Relaxed structures from a DFT study of Ti(OiPr)4 adsorbed on fluorinated monoclinic HfO2(-111), with 18.3 F per nm²

They can include metastable forms and reference structures, such as a clean host or a free molecule. Learned potentials proposed many of the starting structures, and made any amorphous part.

A slab (F64Hf48O64), relaxed in r2SCAN+rVV10 with the first 64 atoms held:
176
Lattice="14.5298 0 0 -5.9445 12.018 0 0 0 28" pbc="T T F"
F -1.193 2.965 5
F 6.072 2.965 5
F -4.166 8.973 5
F 3.099 8.973 5
F 3.306 3.87 5.549
F 10.571 3.87 5.549
F 0.333 9.879 5.549
F 7.598 9.879 5.549
F 3.606 1.251 5.791
F 10.871 1.251 5.791
F 0.634 7.26 5.791
F 7.899 7.26 5.791
F 1.151 2.076 5.911
F 8.416 2.076 5.911
F -1.821 8.085 5.911
F 5.444 8.085 5.911
F -1.572 5.161 6.112
F 5.693 5.161 6.112
F -4.544 11.17 6.112
F 2.72 11.17 6.112
F 6.297 0.886 6.436
F 13.562 0.886 6.436
F 3.325 6.895 6.436
F 10.59 6.895 6.436
Hf -0.666 3.264 6.786
Hf 6.599 3.264 6.786
O 0.998 4.401 6.83
O 8.263 4.401 6.83
Hf -3.638 9.273 6.786
Hf 3.627 9.273 6.786
O -1.975 10.41 6.83
O 5.29 10.41 6.83
Hf 2.583 2.976 7.045
Hf 9.848 2.976 7.045
Hf -0.39 8.985 7.045
Hf 6.875 8.985 7.045
Hf 4.534 0.224 7.232
Hf 11.798 0.224 7.232
Hf 1.561 6.233 7.232
Hf 8.826 6.233 7.232
F 4.669 2.536 7.5
F 11.934 2.536 7.5
F 1.697 8.545 7.5
F 8.962 8.545 7.5
Hf 0.594 0.057 7.713
Hf 7.859 0.057 7.713
Hf -2.378 6.066 7.713
Hf 4.886 6.066 7.713
F 2.597 0.855 7.872
F 9.862 0.855 7.872
O 3.184 4.897 7.941
O 10.449 4.897 7.941
F -0.375 6.864 7.872
F 6.89 6.864 7.872
O 0.212 10.906 7.941
O 7.477 10.906 7.941
O 0.46 2.122 8.205
O 7.725 2.122 8.205
O -2.512 8.131 8.205
O 4.753 8.131 8.205
O -1.278 4.492 8.454
O 5.987 4.492 8.454
O -4.251 10.501 8.454
O 3.014 10.501 8.454
O 4.779 0.594 9.161
O 12.048 0.588 9.165
O 1.772 6.603 9.206
O 9.07 6.616 9.165
O 2.823 2.857 9.489
O 10.097 2.862 9.459
O -0.166 8.783 9.496
O 7.134 8.847 9.482
O 0.32 0.113 9.807
O 7.58 0.124 9.811
O -2.646 6.123 9.812
O 4.594 6.116 9.822
Hf 10.01 4.947 10.093
Hf 2.766 4.958 10.135
Hf -0.177 10.894 10.069
Hf 7.069 10.926 10.095
O 8.12 4.249 10.218
O -2.098 10.226 10.217
O 5.17 10.251 10.226
Hf 0.931 2.138 10.274
Hf 8.201 2.149 10.294
O 0.872 4.241 10.309
Hf -2.045 8.132 10.283
Hf 5.211 8.156 10.281
O -1.07 2.596 10.534
Hf -1.118 4.689 10.501
Hf 6.138 4.679 10.514
O -4.04 8.588 10.543
Hf -4.09 10.685 10.472
Hf 3.157 10.694 10.539
O 6.206 2.567 10.588
O 3.231 8.582 10.559
Hf 4.309 1.878 10.7
Hf 11.56 1.897 10.678
Hf 8.586 7.907 10.731
Hf 1.327 7.909 10.818
O 9.731 0.75 10.95
O 2.477 0.704 10.953
O 6.747 6.705 10.979
O -0.542 6.687 11.129
O 1.282 9.97 11.202
O 4.243 3.971 11.332
O 11.492 4.005 11.319
O 8.559 10 11.333
O 5.247 0.129 11.635
O 12.585 0.237 11.639
O 9.492 6.217 11.647
O 2.249 6.244 11.737
O 1.107 2.276 12.339
O 8.48 2.482 12.339
O 5.418 8.38 12.318
O -1.911 8.382 12.36
O -3.509 10.745 12.528
O -0.77 4.583 12.628
O 6.56 4.696 12.62
O 3.854 10.865 12.579
F 7.535 0.078 12.815
O 11.221 1.947 12.821
O 3.955 1.866 12.857
F -2.9 6.047 12.943
O 8.134 7.971 12.901
F 4.453 5.976 12.967
F -5.699 11.95 12.983
Hf 2.27 0.752 13.051
Hf 9.492 0.817 13.067
Hf 6.441 6.771 13.069
O 0.77 7.904 13.114
Hf -0.88 6.686 13.216
F 2.475 4.181 13.327
F 6.703 10.327 13.326
Hf 5.657 0.529 13.53
F 9.759 4.414 13.489
F -0.417 10.169 13.499
Hf 12.784 0.584 13.581
Hf 11.86 3.849 13.577
Hf 9.712 6.658 13.633
Hf 4.558 3.808 13.743
Hf 2.536 6.59 13.73
O 3.108 8.451 13.721
O -4.16 8.519 13.842
Hf -2.501 9.599 13.825
Hf 8.742 9.862 13.828
O 6.157 2.38 13.907
Hf 4.717 9.58 13.927
O -1.142 2.417 14.014
Hf 0.554 3.489 13.98
Hf 7.776 3.584 14.054
F 0.744 5.667 14.256
F 7.938 5.931 14.367
F -2.058 11.78 14.379
F 11.011 0.08 14.457
Hf 1.286 9.41 14.602
F 1.522 1.656 14.681
F 8.682 1.685 14.691
F 5.626 7.643 14.671
F -1.59 5.201 14.767
F -1.59 7.922 14.762
F -4.193 10.703 14.896
F 5.96 4.621 14.961
F 2.905 10.517 15.011
F 7.811 11.546 15.03
F 0.649 11.612 15.041
F 3.519 5.452 15.053
F 3.868 2.856 15.237
F 11.16 3.177 15.207
F 10.484 6.144 15.3
F 8.136 8.913 15.336
F 1.718 7.606 15.486
F 5.341 9.898 15.695
F 0.693 3.708 15.848
F 8.313 3.858 15.84
F 0.086 9.386 16.064

The free adsorbate (C12H28O4Ti), relaxed in r2SCAN+rVV10:
45
C12H28O4Ti
Ti 0.28 0.006 -0.686
C -0.649 -3.916 -0.432
C -1.038 -2.725 -1.292
C -2.43 -2.21 -0.968
O -0.076 -1.705 -1.124
H 0.363 -4.243 -0.669
H -0.688 -3.643 0.625
H -1.334 -4.75 -0.599
H -1.005 -3.024 -2.349
H -2.482 -1.908 0.082
H -2.673 -1.344 -1.584
H -3.177 -2.986 -1.142
C 1.544 3.028 -1.529
C 2.34 1.792 -1.922
C 3.578 1.611 -1.057
O 1.531 0.635 -1.841
H 0.643 3.11 -2.138
H 1.247 2.964 -0.477
H 2.14 3.933 -1.66
H 2.647 1.888 -2.972
H 4.12 0.713 -1.356
H 4.246 2.47 -1.151
H 3.285 1.509 -0.01
C 2.371 -1.687 1.663
C 1.477 -0.542 2.108
C 0.338 -1.011 2.997
O 0.95 0.126 0.982
H 2.822 -2.184 2.523
H 1.784 -2.419 1.103
H 3.168 -1.319 1.016
H 2.081 0.193 2.659
H -0.276 -1.737 2.458
H -0.294 -0.17 3.286
H 0.722 -1.486 3.902
C -1.935 2.055 1.287
C -2.047 2.019 -0.227
C -3.468 1.746 -0.693
O -1.195 1.028 -0.756
H -2.555 2.852 1.7
H -0.901 2.218 1.593
H -2.267 1.102 1.707
H -1.718 2.986 -0.634
H -4.142 2.533 -0.35
H -3.51 1.699 -1.781
H -3.815 0.792 -0.291
